Relaxed surfaces of UPt3 (P63/mmc)

Miller indices refer to the conventional cell with roughly a = 5.8 Å, c = 4.9 Å. A slab's termination, or an adsorbate's site, needn't be the most stable one. Unless it was free, the lattice is the bulk crystal's, which may come from another functional.

A (0001) slab with H added as an adsorbate (HPt12U4, net moment 6.9 μB), relaxed in RPBE with the first 8 atoms held:
17
Lattice="5.8058 0 0 -2.9029 5.028 0 0 0 22.9643" pbc="T T F"
Pt 1.477 0.852 6.546
Pt 4.329 0.852 6.546
Pt 2.903 3.323 6.546
U 0 3.352 6.517
Pt 0 1.665 8.997
U 2.903 1.676 8.978
Pt -1.461 4.196 8.997
Pt 1.461 4.196 8.997
Pt 1.458 0.838 11.468
Pt 4.4 0.811 11.502
U 0.004 3.35 11.472
Pt 2.907 3.346 11.468
U 2.916 1.668 13.943
Pt -1.484 4.209 13.896
Pt -0.032 1.684 13.971
Pt 1.428 4.213 13.971
H 0.785 2.897 15.01
